Tetragonal BaWNiAs2 from first principles

BaWNiAs2 was built from BaCrNiAs2 (I-4m2; itself a constructed crystal) by replacing Cr by W.

VASP relaxed the cell in PBEsol, with PBE PAW potentials (Ni, As, Ba_sv_GW, W_sv), a 520 eV cutoff, Gaussian smearing of 0.1 eV. That geometry also served for r2SCAN (VASP). A copy was also relaxed with the machine-learned potential SevenNet-0.

Computing times, on virtual CPUs of a shared AMD EPYC server
Method | k-points | One run
PBEsol (VASP) | 10×10×10 | not given
r2SCAN (VASP) | 10×10×10 | not given
SevenNet-0 | n/a | under 1 s on 1 CPU
PBEsol+DMFT (w2dynamics) | 10×10×10 | 5.7 min on 8 CPUs
One run is the wall time to compute the 5-atom cell from scratch, at fixed geometry with those k-points, plus any analysis of its bands, orbitals and charges, which differs between methods. DMFT's k-points and times are for primitive cells, which can have fewer atoms, and one run covers its bands and all the iterations of its loop.

The properties listed below are for a state with no moment on Ni. The density of states is a broadened average over interpolated bands, and can be 20% or more from the value at the Fermi level itself.

{"space_group": "I-4m2 (No. 119)", "abc_angstrom": [3.976, 3.976, 13.159], "angles": [90, 90, 90], "sites": [["W", "2c", 0, 0.5, 0.25], ["Ni", "2d", 0.5, 0, 0.25], ["As", "4e", 0, 0, 0.3579], ["Ba", "2a", 0, 0, 0]]}

Property | Method and value
Formation energy (eV/atom) | PBEsol gives −0.477, SevenNet-0 gives −0.507
Volume per atom (Å³) | PBEsol gives 20.81, SevenNet-0 gives 21.63
Bulk modulus (GPa) | SevenNet-0 gives 57
Density of states within 0.4 eV of E_F (states/eV per atom) | PBEsol gives 0.71, r2SCAN gives 0.64

It has no band gap in PBEsol, and the states at the Fermi level are mainly W d and Ni d. Dynamical mean-field theory (PBEsol+DMFT in w2dynamics; U = 8.5 eV and J = 0.93 eV on Ni d; a static U of 2 eV on As p) describes the paramagnet at 600 K. Such results depend on U and J, and some true Mott insulators stay metals. The paramagnet is a Fermi liquid. It has a mass enhancement of 1.1 and no large unscreened d moment.

At 0 K, SevenNet-0 finds no imaginary vibration in a supercell of 20 atoms.